Relaxed structures from a DFT study of these cases:
- an O vacancy with added F near the interface of amorphous HfO2 on amorphous InGa3Zn2O8
- an O vacancy near the interface of amorphous HfO2 on amorphous InGa3Zn2O8

They can include metastable forms and reference structures, such as a clean host or a free molecule. Learned potentials proposed many of the starting structures, and made any amorphous part.

A periodic cell (FGa30Hf40In10O160Zn20, charge +1), relaxed in r2SCAN:
261
Lattice="11 0 0 0 11 0 0 0 25.96" pbc="T T T"
O 6.374 8.348 -0.001
Ga 0.885 4.852 0.206
O 0.644 1.321 0.367
Ga 1.85 9.323 0.543
O 4.331 10.995 0.642
O 4.54 5.742 0.71
O 0.691 7.92 0.757
O 3.516 8.464 0.903
Zn 4.754 1.901 0.995
O 10.27 5.82 0.982
In 9.733 2.449 1.102
O 7.658 9.975 1.356
Zn 7.254 0.861 1.739
O 1.856 5.465 1.708
O 7.195 5.875 1.718
Zn 7.101 7.967 1.8
In 9.78 9.837 1.853
O 1.038 10.324 1.92
Ga 1.399 1.273 2.12
Zn 5.739 4.573 2.084
Ga 4.524 9.774 2.084
O 3.154 2.01 2.184
O 6.217 2.613 2.162
Ga 0.542 6.75 2.284
O 9.05 7.798 2.331
O 0.582 3.009 2.394
In 3.494 6.763 2.434
O 9.335 0.864 2.486
Ga 8.912 5.591 2.533
O 8.886 3.711 2.574
Zn 2.651 3.823 2.713
O 5.252 8.075 2.862
O 5.775 0.061 3.006
O 1.733 7.845 3.162
O 4.262 4.902 3.372
O 3.353 10.159 3.46
O 10.605 5.789 3.577
Zn 4.054 0.999 3.709
Zn 7.562 2.841 3.654
Ga 1.517 9.652 3.727
Ga 0.185 4.059 3.897
O 10.311 9.637 4
O 1.179 0.732 4.055
O 8.181 6.044 4.285
In 10.09 0.794 4.511
In 9.07 7.94 4.494
Ga 6.751 10.636 4.489
O 1.921 4.254 4.573
Ga 5.451 7.867 4.716
O 7.109 8.871 4.7
O 8.018 0.974 4.94
O 3.485 6.901 4.879
O 10.249 2.956 5.037
O 6.612 3.54 5.125
Ga 3.485 5.054 5.164
O 3.69 1.947 5.278
Ga 7.223 5.182 5.548
O 1.637 9.323 5.596
O 5.893 6.416 5.718
O 5.881 0.223 6.002
In 1.906 1.216 6.016
Ga 2.766 8.02 6.132
Zn 5.057 2.893 6.177
O 4.584 8.682 6.357
O 9.745 7.887 6.459
O 10.813 0.314 6.554
Zn 0.021 9.306 6.672
Ga 7.458 1.11 6.774
Ga 10.448 3.383 6.807
O 4.076 4.518 6.849
Ga 4.743 10.368 7.132
O 1.061 2.633 7.31
O 10.535 5.129 7.302
O 7.938 5.186 7.274
O 3.036 0.009 7.407
Zn 5.659 7.212 7.415
O 6.297 2.313 7.589
O 9.079 2.299 7.561
Ga 9.125 6.604 7.622
O 2.038 7.425 7.714
O 8.303 10.742 7.784
Ga 9.925 0.606 8.206
O 7.402 7.636 8.235
Zn 0.938 5.867 8.269
In 7.696 3.601 8.667
O 0.385 9.812 8.657
O 5.763 10.408 8.658
Ga 4.203 4.655 8.783
O 4.55 6.642 8.888
Ga 7.454 9.406 8.862
Ga 2.19 10.32 8.899
Zn 1.773 2.632 9.014
Zn 5.449 1.554 9.193
O 3.781 2.845 9.157
O 10.199 6.891 9.213
Ga 2.853 7.377 9.454
O 6.013 4.606 9.597
O 2.374 5.449 9.593
O 3.461 9.166 9.577
O 1.949 0.758 9.973
O 9.904 0.998 10.031
Ga 10.719 8.676 10.009
O 7.17 2.024 10.071
O 8.947 9.315 10.127
In 6.327 6.631 10.188
O 8.86 4.151 10.433
O 6.432 8.816 10.492
O 1.339 7.829 10.603
Ga 4.884 9.896 10.629
Ga 9.554 5.863 10.678
O 4.841 0.726 10.802
O 1.146 3.127 10.752
Ga 8.307 0.911 11.009
Zn 0.483 0.425 11.133
In 3.28 2 11.232
O 8.146 6.847 11.203
Ga 1.837 4.795 11.41
Zn 7.193 3.466 11.52
O 3.541 4.034 11.683
O 10.975 5.311 11.678
Ga 7.967 8.785 11.695
O 5.046 6.717 11.851
O 0.065 9.591 11.856
In 10.251 3.142 12.008
O 7.707 10.653 12.207
O 4.548 9.434 12.379
O 8.304 2.097 12.485
Ga 4.715 5.09 12.527
Ga 1.109 8.032 12.498
O 10.922 1.278 12.785
O 2.098 6.317 12.828
O 2.759 0.91 12.919
O 6.239 4.17 12.937
Zn 5.675 8.074 13.161
O 1.258 3.695 13.314
O 10.561 7.387 13.402
O 7.58 8.224 13.4
Zn 10.33 10.407 13.453
Zn 3.429 10.21 13.636
O 9.682 4.194 13.797
Hf 0.239 5.502 13.87
O 2.08 8.627 14.049
Hf 7.369 0.802 14.07
Hf 1.488 1.901 14.099
O 4.303 5.25 14.375
Zn 8.9 7.396 14.579
O 5.672 2.03 14.657
Hf 3.151 6.917 14.707
O 8.892 10.669 14.724
O 4.888 7.956 14.921
Hf 5.773 4.024 15.009
O 0.535 10.866 15.027
O 6.074 10.616 15.217
O 8.39 2.127 15.324
O 1.646 5.65 15.376
O 2.935 2.395 15.492
O 3.273 10.562 15.528
O 7.364 5.057 15.564
O 10.071 5.929 15.611
O 0.253 2.291 15.697
Hf 9.167 4.041 15.813
Hf 9.893 0.859 16.085
Hf 4.565 0.998 16.087
O 7.919 7.806 16.208
Hf 1.513 9.479 16.155
Hf 6.147 8.871 16.387
O 2.653 7.689 16.579
O 10.943 8.108 16.693
O 5.398 3.937 16.971
Hf 1.786 3.006 17.133
O 10.955 4.143 17.094
Hf 0.671 6.225 17.09
O 5.428 7.203 17.505
O 10.192 10.392 17.459
O 5.908 1.21 17.578
O 8.438 4.313 17.709
Hf 6.869 5.688 17.737
O 7.477 9.771 17.741
Hf 9.113 8.538 17.779
O 3.47 1.902 17.88
O 9.487 1.857 17.859
O 4.943 9.725 17.899
O 2.176 10.066 17.887
O 2.191 4.824 18.017
Hf 3.665 8.117 18.401
O 1.013 1.753 18.507
O 8.21 6.886 18.711
Hf 5.265 2.869 18.756
Hf 10.012 3.665 18.915
O 10.744 5.757 18.924
O 1.659 7.489 18.971
Hf 10.122 0.443 19.204
Hf 6.433 10.933 19.173
Hf 2.668 0.507 19.296
O 6.013 4.844 19.328
O 10.191 8.386 19.529
O 6.904 2.119 19.731
O 3.841 6.505 19.682
Hf 1.789 5.597 19.911
O 8.459 10.602 19.883
O 4.61 0.953 19.991
O 3.255 9.418 20.088
O 0.802 10.775 20.139
O 0.713 3.89 20.318
O 8.803 4.5 20.285
O 4.18 3.472 20.398
O 9.806 2.072 20.486
Hf 9.46 6.513 20.453
Hf 0.981 8.767 20.515
O 6.135 9.711 20.835
O 2.31 1.639 21.103
Hf 4.836 5.337 21.113
Hf 7.667 3.1 21.318
O 0.449 6.772 21.276
O 8.133 7.779 21.334
Hf 0.507 2.313 21.565
O 2.734 5.595 21.74
Hf 4.425 9.063 21.817
Hf 8.159 9.804 21.843
F 7.591 0.82 21.85
Hf 4.148 2.008 21.937
O 6.711 4.924 21.91
O 10.32 9.557 21.931
O 5.34 7.194 21.991
O 2.3 8.437 22.167
O 9.183 5.727 22.441
O 4.269 10.989 22.491
O 6.061 2.458 22.631
O 4.188 4.043 22.865
Hf 7.277 6.719 22.876
O 8.693 2.853 23.058
O 0.458 3.512 23.142
Hf 1.636 6.769 23.084
O 0.476 0.951 23.235
O 7.233 8.769 23.482
O 8.835 10.688 23.673
Hf 10.77 10.142 23.779
Hf 9.625 4.453 23.943
O 3.166 1.727 23.99
O 0.301 8.169 23.954
O 4.337 8.955 23.994
O 5.82 5.98 24.438
O 3.126 6.392 24.41
Hf 7.095 2.254 24.46
O 0.34 5.788 24.546
Hf 3.958 10.89 24.531
O 6.112 0.335 24.654
Hf 1.27 2.211 24.664
O 8.536 6.494 24.689
Hf 4.147 4.527 24.815
O 1.954 10.261 24.938
O 8.041 3.926 25.196
Hf 7.542 9.982 25.165
Hf 4.683 7.491 25.316
O 5.398 3.035 25.437
Hf 10.206 7.359 25.439
O 10.688 3.502 25.545
O 2.353 3.837 25.478
O 9.667 9.377 25.645
Zn 7.189 5.537 25.806
O 8.182 1.273 25.941

A periodic cell (FGa30Hf40In10O160Zn20, charge +1), relaxed in r2SCAN:
261
Lattice="11 0 0 0 11 0 0 0 25.96" pbc="T T T"
O 6.338 8.369 0.028
Ga 0.887 4.835 0.215
O 0.665 1.332 0.364
Ga 1.858 9.334 0.54
O 4.276 10.966 0.644
O 4.535 5.696 0.699
O 0.657 7.962 0.769
O 3.501 8.423 0.896
Zn 4.798 1.855 1.026
O 10.29 5.815 0.969
In 9.752 2.448 1.1
O 7.707 9.973 1.346
Zn 7.304 0.857 1.743
O 1.87 5.476 1.697
O 7.19 5.846 1.739
Zn 7.106 7.96 1.819
In 9.801 9.822 1.84
O 1.046 10.333 1.914
Ga 1.419 1.274 2.121
Ga 4.521 9.75 2.084
O 3.176 2.003 2.186
O 6.261 2.566 2.192
Zn 5.825 4.509 2.236
Ga 0.538 6.751 2.274
O 9.071 7.778 2.324
O 0.608 3.02 2.38
O 9.365 0.867 2.475
Ga 8.924 5.592 2.54
In 3.49 6.755 2.467
O 8.908 3.71 2.568
Zn 2.663 3.812 2.716
O 5.248 8.052 2.861
O 5.768 0.023 2.984
O 1.727 7.843 3.157
O 4.27 4.895 3.37
O 3.35 10.137 3.459
O 10.618 5.782 3.571
Zn 4.06 0.972 3.716
Zn 7.644 2.788 3.691
Ga 1.515 9.646 3.729
Ga 0.194 4.053 3.892
O 10.327 9.635 3.984
O 1.196 0.736 4.052
O 8.196 6.047 4.287
In 10.112 0.782 4.515
In 9.092 7.937 4.491
Ga 6.759 10.63 4.463
O 1.93 4.247 4.566
Ga 5.469 7.869 4.717
O 7.127 8.867 4.67
O 8.03 0.973 4.923
O 3.481 6.883 4.873
O 10.248 2.954 5.027
O 6.593 3.571 5.056
Ga 3.489 5.04 5.173
O 3.704 1.947 5.268
Ga 7.232 5.181 5.544
O 1.64 9.311 5.593
O 5.904 6.419 5.716
O 5.893 0.21 5.977
In 1.926 1.218 6.02
Ga 2.772 8.01 6.126
Zn 5.083 2.887 6.16
O 4.592 8.674 6.338
O 10.836 0.311 6.55
O 9.757 7.887 6.455
Zn 0.038 9.299 6.689
Ga 7.468 1.079 6.772
Ga 10.461 3.383 6.802
O 4.098 4.511 6.842
Ga 4.759 10.357 7.119
O 1.078 2.642 7.298
O 10.547 5.132 7.289
O 7.951 5.173 7.264
Zn 5.67 7.208 7.417
O 3.052 10.997 7.397
O 6.327 2.309 7.555
O 9.105 2.291 7.556
Ga 9.133 6.601 7.616
O 2.049 7.421 7.711
O 8.335 10.725 7.769
Ga 9.945 0.606 8.206
O 7.418 7.626 8.23
Zn 0.941 5.868 8.274
O 5.798 10.391 8.62
In 7.71 3.586 8.657
O 0.401 9.815 8.658
Ga 4.219 4.646 8.779
O 4.559 6.63 8.883
Ga 7.464 9.399 8.858
Ga 2.212 10.319 8.9
Zn 1.777 2.644 9.012
O 3.781 2.85 9.145
Zn 5.469 1.524 9.169
O 10.213 6.893 9.204
Ga 2.864 7.374 9.453
O 6.029 4.597 9.595
O 2.376 5.453 9.597
O 3.481 9.16 9.568
O 1.96 0.764 9.963
O 9.919 0.991 10.034
Ga 10.727 8.684 10.011
O 7.196 2.016 10.053
O 8.954 9.313 10.132
In 6.337 6.625 10.19
O 8.875 4.152 10.426
O 6.439 8.815 10.488
O 1.348 7.838 10.6
O 1.117 3.132 10.739
Ga 9.563 5.866 10.667
Ga 4.884 9.88 10.666
O 4.858 0.704 10.788
Ga 8.316 0.908 11.005
Zn 0.503 0.443 11.139
In 3.319 1.984 11.204
O 8.157 6.844 11.196
Ga 1.834 4.783 11.402
Zn 7.192 3.453 11.494
O 3.534 4.013 11.682
O 10.983 5.33 11.68
Ga 7.964 8.778 11.699
O 5.064 6.689 11.851
O 0.088 9.604 11.86
In 10.244 3.147 11.992
O 7.72 10.655 12.212
O 4.53 9.378 12.385
O 8.31 2.096 12.486
Ga 4.723 5.064 12.505
Ga 1.129 8.04 12.491
O 10.926 1.287 12.795
O 2.113 6.326 12.83
O 2.756 0.924 12.903
O 6.242 4.136 12.93
Zn 5.686 8.05 13.182
O 1.268 3.715 13.305
O 10.585 7.407 13.407
O 7.591 8.226 13.402
Zn 10.325 10.411 13.444
Zn 3.459 10.232 13.611
O 9.692 4.206 13.791
Hf 0.246 5.52 13.862
Hf 7.389 0.804 14.061
Hf 1.499 1.926 14.075
O 2.095 8.622 14.062
O 4.311 5.23 14.361
Zn 8.894 7.393 14.552
O 5.684 2.017 14.66
Hf 3.171 6.896 14.694
O 8.899 10.676 14.732
Hf 5.782 4.014 14.989
O 4.899 7.941 14.957
O 0.519 10.848 15.043
O 8.408 2.136 15.323
O 6.103 10.623 15.263
O 1.655 5.641 15.372
O 2.953 2.401 15.482
O 3.298 10.572 15.509
O 7.361 5.068 15.554
O 10.075 5.95 15.611
O 0.274 2.282 15.693
Hf 9.171 4.061 15.794
Hf 9.899 0.863 16.092
Hf 4.583 0.997 16.087
Hf 1.547 9.454 16.073
O 7.907 7.809 16.201
Hf 6.147 8.864 16.401
O 2.658 7.652 16.578
O 10.968 8.131 16.683
O 5.404 3.938 16.961
Hf 1.793 3.014 17.108
O 10.963 4.149 17.076
Hf 0.697 6.239 17.088
O 5.434 7.21 17.528
O 10.082 10.397 17.493
O 5.917 1.226 17.616
O 8.439 4.31 17.697
Hf 6.87 5.689 17.707
Hf 9.122 8.499 17.746
O 2.171 10.044 17.836
O 3.465 1.904 17.874
O 9.469 1.86 17.873
O 4.926 9.739 17.911
O 7.471 9.709 17.866
O 2.195 4.825 18.028
Hf 3.644 8.123 18.387
O 0.997 1.746 18.468
Hf 5.238 2.888 18.745
O 8.209 6.863 18.709
Hf 10.03 3.668 18.883
O 10.739 5.771 18.913
O 1.634 7.493 18.963
Hf 10.041 0.437 19.229
Hf 2.589 0.474 19.218
Hf 6.379 10.916 19.184
O 6.008 4.84 19.309
O 10.145 8.415 19.534
O 3.827 6.545 19.685
O 6.808 2.141 19.84
Hf 1.789 5.602 19.928
O 4.532 0.902 19.983
O 3.201 9.423 20.077
O 0.754 10.757 20.092
O 8.338 10.797 20.072
O 0.709 3.887 20.3
O 8.826 4.52 20.257
O 4.171 3.471 20.414
Hf 9.453 6.528 20.445
O 9.79 2.097 20.476
Hf 0.966 8.757 20.509
O 6.11 9.733 20.89
Hf 4.819 5.388 21.036
O 2.243 1.615 21.081
Hf 7.631 3.274 21.275
O 0.448 6.758 21.265
O 8.112 7.796 21.346
Hf 0.456 2.346 21.57
Hf 4.069 1.848 21.807
O 6.718 5.024 21.833
O 2.731 5.485 21.763
Hf 4.361 9.011 21.821
O 10.289 9.537 21.918
Hf 8.083 9.751 21.852
O 5.312 7.194 22.012
O 2.303 8.389 22.146
F 7.08 1.215 22.335
O 9.172 5.757 22.444
O 4.256 10.939 22.484
O 5.669 2.919 22.775
O 4.589 3.926 22.917
Hf 7.278 6.724 22.92
O 8.664 2.942 22.979
O 0.444 3.531 23.142
Hf 1.661 6.705 23.068
O 0.425 0.957 23.231
O 7.201 8.738 23.518
O 8.765 10.713 23.601
Hf 10.724 10.132 23.751
O 3.138 1.709 23.923
Hf 9.615 4.48 23.948
O 0.323 8.165 23.93
O 4.296 8.95 23.997
Hf 7.14 2.165 24.405
O 3.174 6.329 24.372
O 0.365 5.786 24.547
O 5.857 5.985 24.464
Hf 3.931 10.897 24.54
O 6.079 0.311 24.69
Hf 1.263 2.202 24.651
O 8.551 6.471 24.718
O 1.943 10.268 24.93
Hf 4.201 4.53 24.991
O 8.023 3.889 25.146
Hf 7.529 9.969 25.188
Hf 4.685 7.5 25.305
Hf 10.232 7.362 25.418
O 5.418 2.974 25.455
O 10.684 3.499 25.532
O 2.368 3.819 25.476
O 9.653 9.383 25.576
Zn 7.212 5.485 25.838
O 8.206 1.277 25.889

A periodic cell (FGa30Hf40In10O160Zn20, charge +1), relaxed in r2SCAN:
261
Lattice="11 0 0 0 11 0 0 0 25.96" pbc="T T T"
O 6.353 8.372 0.018
Ga 0.894 4.828 0.21
O 0.623 1.276 0.322
Ga 1.857 9.278 0.555
O 4.329 10.957 0.638
O 4.553 5.71 0.728
O 0.656 7.909 0.762
O 3.515 8.428 0.896
Zn 4.768 1.867 0.958
O 10.287 5.798 0.974
In 9.698 2.43 1.054
O 7.693 9.932 1.383
Zn 7.264 0.835 1.748
O 1.865 5.456 1.709
O 7.215 5.846 1.699
Zn 7.116 7.927 1.785
In 9.806 9.813 1.856
O 1.05 10.311 1.909
Ga 1.395 1.265 2.077
O 3.158 1.992 2.144
Zn 5.732 4.556 2.073
Ga 4.542 9.748 2.074
O 6.216 2.597 2.151
Ga 0.546 6.734 2.283
O 9.067 7.767 2.327
O 0.584 2.996 2.354
In 3.504 6.74 2.438
O 9.346 0.855 2.458
Ga 8.926 5.576 2.532
O 8.893 3.693 2.555
Zn 2.665 3.801 2.693
O 5.267 8.055 2.852
O 5.793 0.045 2.994
O 1.74 7.843 3.146
O 4.269 4.875 3.373
O 3.375 10.146 3.451
Zn 7.561 2.841 3.639
O 10.615 5.767 3.573
Zn 4.064 0.996 3.676
Ga 1.541 9.655 3.714
Ga 0.194 4.033 3.867
O 1.194 0.735 4.027
O 10.311 9.633 3.994
O 8.187 6.034 4.28
In 10.105 0.794 4.489
In 9.072 7.934 4.49
Ga 6.766 10.639 4.486
O 1.926 4.218 4.556
Ga 5.47 7.864 4.703
O 7.12 8.874 4.7
O 8.037 0.978 4.923
O 3.492 6.882 4.86
O 10.256 2.949 5.021
O 6.636 3.533 5.128
Ga 3.484 5.032 5.149
O 3.715 1.959 5.244
Ga 7.236 5.178 5.557
O 1.648 9.326 5.573
O 5.91 6.42 5.714
O 5.901 0.248 5.991
In 1.918 1.26 5.983
Ga 2.775 8.019 6.095
Zn 5.077 2.887 6.173
O 4.589 8.694 6.323
O 9.758 7.895 6.45
O 10.835 0.334 6.531
Zn 0.031 9.322 6.642
Ga 7.497 1.135 6.759
Ga 10.446 3.392 6.791
O 4.087 4.517 6.828
Ga 4.746 10.384 7.097
O 1.069 2.659 7.294
O 10.544 5.14 7.277
O 7.957 5.182 7.28
O 3.046 0.041 7.37
Zn 5.665 7.237 7.398
O 6.329 2.323 7.591
O 9.097 2.308 7.572
Ga 9.142 6.606 7.611
O 2.036 7.437 7.673
O 8.334 10.764 7.771
Ga 9.97 0.605 8.206
Zn 0.942 5.882 8.241
O 7.42 7.645 8.207
O 0.387 9.847 8.629
O 5.784 10.401 8.615
In 7.712 3.614 8.707
Ga 4.219 4.683 8.754
Ga 7.474 9.418 8.82
O 4.557 6.678 8.872
Ga 2.194 10.367 8.866
Zn 1.757 2.669 9.005
O 3.789 2.87 9.115
Zn 5.509 1.552 9.171
O 10.215 6.898 9.204
Ga 2.858 7.41 9.399
O 6.011 4.635 9.543
O 3.465 9.198 9.515
O 2.383 5.477 9.552
O 1.96 0.796 9.952
O 9.96 1.018 10.038
Ga 10.731 8.704 9.986
O 7.186 2.059 10.123
In 6.372 6.634 10.142
O 8.958 9.352 10.088
O 8.838 4.17 10.485
O 6.446 8.82 10.455
O 1.361 7.86 10.56
Ga 4.899 9.899 10.568
O 4.852 0.722 10.733
Ga 9.578 5.864 10.683
O 1.196 3.169 10.766
Ga 8.352 0.925 10.986
In 3.347 2.078 11.141
Zn 0.544 0.468 11.177
O 8.184 6.885 11.176
Ga 1.879 4.88 11.377
Ga 7.979 8.829 11.649
Zn 7.308 3.48 11.675
O 3.566 4.101 11.653
O 0.004 5.319 11.671
O 0.075 9.617 11.809
O 5.195 6.644 11.864
In 10.39 3.103 12.095
O 7.698 10.686 12.177
O 4.536 9.396 12.308
O 8.466 2.066 12.498
Ga 1.156 8.075 12.453
Ga 4.811 5.037 12.555
O 2.095 6.351 12.784
O 2.963 1.034 12.865
O 0.154 1.27 12.911
O 6.119 3.87 13.064
Zn 5.707 8.072 13.101
O 7.611 8.248 13.348
O 1.269 3.734 13.379
O 10.612 7.443 13.374
Zn 10.359 10.427 13.436
Zn 3.453 10.264 13.529
O 9.651 4.254 13.753
Hf 0.233 5.534 13.856
O 2.172 8.676 13.96
Hf 7.451 0.849 14.074
Hf 1.833 2.019 14.168
O 4.273 5.299 14.336
Zn 9.021 7.565 14.514
Hf 3.147 6.952 14.672
O 8.876 10.692 14.712
O 5.797 1.888 14.924
O 4.913 7.934 14.852
O 0.313 10.525 15.106
Hf 5.381 3.832 15.184
O 6.156 10.486 15.181
O 8.598 2.152 15.304
O 1.637 5.712 15.33
O 3.053 10.899 15.312
O 3.262 2.861 15.425
O 7.099 4.927 15.633
O 10.029 5.993 15.575
Hf 8.973 4.173 15.728
O 0.728 1.936 15.851
Hf 9.999 0.831 16.095
O 8.014 7.886 16.095
Hf 4.725 0.63 16.248
Hf 1.598 9.488 16.154
Hf 6.163 8.726 16.296
O 2.691 7.704 16.574
O 10.97 8.152 16.765
O 10.986 4.097 16.912
Hf 1.938 3.09 17.142
Hf 0.701 6.272 17.052
O 5.358 3.899 17.189
O 4.631 9.758 17.319
O 5.474 7.134 17.513
O 9.786 10.412 17.534
O 8.467 4.284 17.697
O 6.015 1.014 17.773
O 3.519 1.808 17.827
Hf 6.796 5.526 17.847
Hf 9.069 8.476 17.764
O 1.85 10.451 17.779
O 9.615 1.864 17.869
O 2.178 4.912 18.015
O 7.269 9.511 17.952
Hf 3.812 8.082 18.531
O 1.091 2.139 18.695
O 8.199 6.813 18.687
Hf 10.168 3.658 18.822
O 10.76 5.789 18.839
Hf 5.288 2.71 18.882
O 1.718 7.56 18.985
Hf 9.868 0.434 19.285
Hf 2.526 0.615 19.323
Hf 6.3 10.707 19.339
O 6.114 4.677 19.511
O 10.119 8.456 19.556
O 3.859 6.418 19.718
O 5.221 8.988 19.829
O 6.92 2.019 19.888
Hf 1.781 5.675 19.929
O 4.567 0.863 20.016
O 2.891 9.604 20.041
O 0.592 10.921 20.147
O 8.854 4.53 20.183
O 8.258 10.642 20.176
O 0.636 4.015 20.419
Hf 9.473 6.497 20.401
O 9.742 2.118 20.481
O 4.18 3.393 20.454
Hf 0.95 8.845 20.501
O 2.308 1.665 21.174
Hf 4.764 5.281 21.218
O 0.424 6.834 21.244
Hf 7.665 3.243 21.258
O 8.089 7.709 21.327
Hf 0.489 2.318 21.521
Hf 4.287 9.021 21.721
F 6.35 10.145 21.665
O 2.661 5.562 21.758
Hf 4.183 1.976 22.019
O 6.666 4.872 22.02
O 5.338 7.169 22.047
O 10.42 9.512 22.024
Hf 8.364 9.6 21.977
O 2.342 8.385 22.123
O 9.169 5.65 22.385
O 6.201 2.14 22.522
O 4.08 10.908 22.47
O 4.242 3.966 22.919
Hf 7.27 6.643 22.917
O 8.676 2.822 22.981
O 0.452 3.473 23.148
Hf 1.646 6.723 23.076
O 0.489 0.935 23.233
O 7.512 8.614 23.63
O 8.828 10.775 23.62
Hf 9.637 4.383 23.93
Hf 10.834 10.16 23.887
O 3.205 1.685 24.05
O 0.334 8.159 23.976
O 4.38 8.895 23.976
Hf 7.094 2.154 24.387
O 3.143 6.356 24.402
O 0.35 5.762 24.532
O 5.86 5.94 24.481
Hf 3.964 10.805 24.518
O 6.093 0.246 24.617
Hf 1.294 2.2 24.645
O 8.594 6.312 24.677
Hf 4.163 4.473 24.806
O 1.93 10.2 24.934
O 8.093 3.78 25.209
Hf 7.566 9.977 25.208
Hf 4.695 7.449 25.319
O 5.442 2.977 25.398
Hf 10.209 7.319 25.413
O 10.706 3.48 25.54
O 2.363 3.815 25.49
O 9.689 9.382 25.622
Zn 7.227 5.382 25.814
O 8.158 1.161 25.916
